Relaxed structures from a DFT study of Mo(CH2CHCHCH2)2(CH2CHCHCH) adsorbed on Mo(110)

They can include metastable forms and reference structures, such as a clean host or a free molecule. Learned potentials proposed many of the starting structures, and made any amorphous part.

A slab (C12H17Mo101), relaxed in rev-vdW-DF2 with the first 50 atoms held:
130
Lattice="13.6343 0 0 -4.5448 12.8545 0 0 0 25" pbc="T T F"
Mo 0 0 6
Mo 2.727 0 6
Mo 5.454 0 6
Mo 8.181 0 6
Mo 10.907 0 6
Mo -0.909 2.571 6
Mo 1.818 2.571 6
Mo 4.545 2.571 6
Mo 7.272 2.571 6
Mo 9.998 2.571 6
Mo -1.818 5.142 6
Mo 0.909 5.142 6
Mo 3.636 5.142 6
Mo 6.363 5.142 6
Mo 9.089 5.142 6
Mo -2.727 7.713 6
Mo 0 7.713 6
Mo 2.727 7.713 6
Mo 5.454 7.713 6
Mo 8.181 7.713 6
Mo -3.636 10.284 6
Mo -0.909 10.284 6
Mo 1.818 10.284 6
Mo 4.545 10.284 6
Mo 7.272 10.284 6
Mo 0.909 1.286 8.226
Mo 3.636 1.286 8.226
Mo 6.363 1.286 8.226
Mo 9.089 1.286 8.226
Mo 11.816 1.286 8.226
Mo 0 3.856 8.226
Mo 2.727 3.856 8.226
Mo 5.454 3.856 8.226
Mo 8.181 3.856 8.226
Mo 10.907 3.856 8.226
Mo -0.909 6.427 8.226
Mo 1.818 6.427 8.226
Mo 4.545 6.427 8.226
Mo 7.272 6.427 8.226
Mo 9.999 6.427 8.226
Mo -1.818 8.998 8.226
Mo 0.909 8.998 8.226
Mo 3.636 8.998 8.226
Mo 6.363 8.998 8.226
Mo 9.089 8.998 8.226
Mo -2.727 11.569 8.226
Mo 0 11.569 8.226
Mo 2.727 11.569 8.226
Mo 5.454 11.569 8.226
Mo 8.181 11.569 8.226
Mo 9.987 2.574 10.442
Mo 12.702 2.572 10.434
Mo 11.809 5.147 10.442
Mo 6.372 5.185 10.417
Mo 5.46 7.736 10.431
Mo 10.898 7.706 10.438
Mo -0.916 10.283 10.447
Mo 7.281 10.285 10.443
Mo 9.085 12.848 10.449
Mo 5.44 0.029 10.474
Mo 10.892 0.002 10.461
Mo 1.825 2.545 10.461
Mo 4.532 2.575 10.47
Mo 7.271 2.583 10.473
Mo 0.925 5.132 10.462
Mo 3.652 5.136 10.491
Mo 9.091 5.145 10.455
Mo 0.005 7.726 10.455
Mo 2.746 7.711 10.463
Mo 8.193 7.725 10.464
Mo 1.804 10.289 10.465
Mo 4.541 10.284 10.46
Mo 9.997 10.273 10.462
Mo -1.812 12.827 10.451
Mo 3.608 12.847 10.457
Mo 0.854 1.289 12.54
Mo 11.802 1.284 12.576
Mo -0.072 3.901 12.607
Mo 8.231 3.886 12.589
Mo 10.898 3.855 12.581
Mo 5.523 3.962 12.645
Mo -0.923 6.439 12.566
Mo 1.77 6.453 12.626
Mo 7.304 6.452 12.558
Mo 10.014 6.45 12.595
Mo -1.801 9.029 12.625
Mo 0.955 8.978 12.607
Mo 3.671 8.969 12.58
Mo 6.357 9.001 12.592
Mo 9.101 9.024 12.594
Mo 5.526 11.513 12.597
Mo -2.788 11.642 12.613
Mo 2.756 11.595 12.622
Mo 8.167 11.569 12.612
Mo 9.067 1.248 12.693
Mo 4.576 6.396 12.681
Mo 0.016 11.525 12.68
Mo 3.589 1.248 12.784
Mo 6.338 1.34 12.77
Mo 2.581 3.846 12.811
C -0.357 9.891 14.365
C 4.299 12.401 14.379
Mo 4.613 2.746 14.544
C 4.806 5.052 14.509
C -1.325 12.203 14.517
C 1.143 4 14.615
C 2.18 5.045 14.58
H -1.375 9.418 14.626
H -2.362 11.719 14.625
H 0.101 4.413 14.714
H 5.129 11.733 14.744
H 3.323 11.907 14.69
C 9.038 0.925 14.844
C 7.939 1.855 14.759
H 1.903 6.126 14.771
H 0.43 9.243 14.828
C -0.247 11.284 14.825
C 3.252 0.748 15.036
C 6.538 1.453 15.004
H 8.175 2.895 15.044
C 3.498 4.555 14.96
H 1.291 3.17 15.318
H 5.526 5.38 15.275
H 6.429 0.449 15.439
H 2.265 1.083 15.385
H 9.939 1.185 15.405
H 0.523 11.559 15.552
H 6.112 2.181 15.779
H 3.967 0.814 15.882
H 3.478 3.975 15.954

A slab (C12H17Mo101), relaxed in rev-vdW-DF2 with the first 50 atoms held:
130
Lattice="13.6343 0 0 -4.5448 12.8545 0 0 0 25" pbc="T T F"
Mo 0 0 6
Mo 2.727 0 6
Mo 5.454 0 6
Mo 8.181 0 6
Mo 10.907 0 6
Mo -0.909 2.571 6
Mo 1.818 2.571 6
Mo 4.545 2.571 6
Mo 7.272 2.571 6
Mo 9.998 2.571 6
Mo -1.818 5.142 6
Mo 0.909 5.142 6
Mo 3.636 5.142 6
Mo 6.363 5.142 6
Mo 9.089 5.142 6
Mo -2.727 7.713 6
Mo 0 7.713 6
Mo 2.727 7.713 6
Mo 5.454 7.713 6
Mo 8.181 7.713 6
Mo -3.636 10.284 6
Mo -0.909 10.284 6
Mo 1.818 10.284 6
Mo 4.545 10.284 6
Mo 7.272 10.284 6
Mo 0.909 1.286 8.226
Mo 3.636 1.286 8.226
Mo 6.363 1.286 8.226
Mo 9.089 1.286 8.226
Mo 11.816 1.286 8.226
Mo 0 3.856 8.226
Mo 2.727 3.856 8.226
Mo 5.454 3.856 8.226
Mo 8.181 3.856 8.226
Mo 10.907 3.856 8.226
Mo -0.909 6.427 8.226
Mo 1.818 6.427 8.226
Mo 4.545 6.427 8.226
Mo 7.272 6.427 8.226
Mo 9.999 6.427 8.226
Mo -1.818 8.998 8.226
Mo 0.909 8.998 8.226
Mo 3.636 8.998 8.226
Mo 6.363 8.998 8.226
Mo 9.089 8.998 8.226
Mo -2.727 11.569 8.226
Mo 0 11.569 8.226
Mo 2.727 11.569 8.226
Mo 5.454 11.569 8.226
Mo 8.181 11.569 8.226
Mo 5.459 0 10.449
Mo 1.827 2.577 10.445
Mo 10.005 2.578 10.448
Mo 9.089 5.123 10.439
Mo 3.652 5.154 10.432
Mo 2.731 7.708 10.443
Mo 8.175 7.672 10.416
Mo 1.832 10.277 10.435
Mo 4.538 10.289 10.433
Mo 3.641 12.85 10.448
Mo 2.713 0.02 10.46
Mo 10.933 -0.001 10.469
Mo -0.9 2.576 10.467
Mo 4.552 2.574 10.464
Mo 7.277 2.562 10.455
Mo 0.903 5.131 10.454
Mo 6.358 5.123 10.466
Mo 11.797 5.15 10.461
Mo -0.02 7.723 10.46
Mo 5.455 7.713 10.459
Mo 10.884 7.721 10.497
Mo -0.922 10.31 10.459
Mo 7.28 10.269 10.459
Mo 9.997 10.28 10.472
Mo -4.523 12.839 10.477
Mo 6.332 8.95 12.539
Mo 0.051 11.562 12.539
Mo 3.709 1.202 12.604
Mo 6.392 1.28 12.615
Mo 9.067 1.286 12.579
Mo 11.758 1.28 12.627
Mo 2.731 3.85 12.61
Mo 5.447 3.827 12.592
Mo 8.196 3.846 12.595
Mo -0.041 3.894 12.61
Mo 10.883 3.874 12.595
Mo -0.872 6.419 12.622
Mo 1.828 6.42 12.566
Mo 4.529 6.409 12.596
Mo 7.239 6.387 12.556
Mo 0.968 8.953 12.608
Mo 3.628 8.983 12.591
Mo 2.745 11.569 12.588
Mo 5.437 11.569 12.604
Mo 0.947 1.372 12.671
Mo 9.967 6.465 12.677
Mo 9.004 8.923 12.665
Mo -1.698 9.039 12.796
Mo -2.74 11.574 12.839
Mo 8.147 11.603 12.787
C 1.335 3.013 14.347
C 2.282 0.683 14.526
C 9.694 7.819 14.519
H 3.335 1.132 14.622
H 2.352 3.503 14.598
C -1.311 7.837 14.573
C -0.272 8.878 14.608
C 6.829 11.543 14.589
C 7.494 12.841 14.611
H 11.318 0.852 14.702
H 0.767 8.462 14.717
Mo 9.88 10.091 14.674
H 5.69 11.555 14.676
C 1.234 1.631 14.825
H 0.549 3.659 14.817
H -1.03 6.756 14.761
C -2.631 8.311 14.976
C -2.317 12.125 15.014
H 6.94 9.44 15.127
C 7.464 10.4 15.248
H 12.863 0.112 15.313
H 8.98 7.447 15.271
H -0.42 9.714 15.305
H -1.334 11.781 15.366
H 0.462 1.387 15.558
H -3.051 12.021 15.846
H -2.601 8.863 15.992
C 8.405 10.503 16.312
H 8.53 11.478 16.796
H 8.473 9.65 16.996
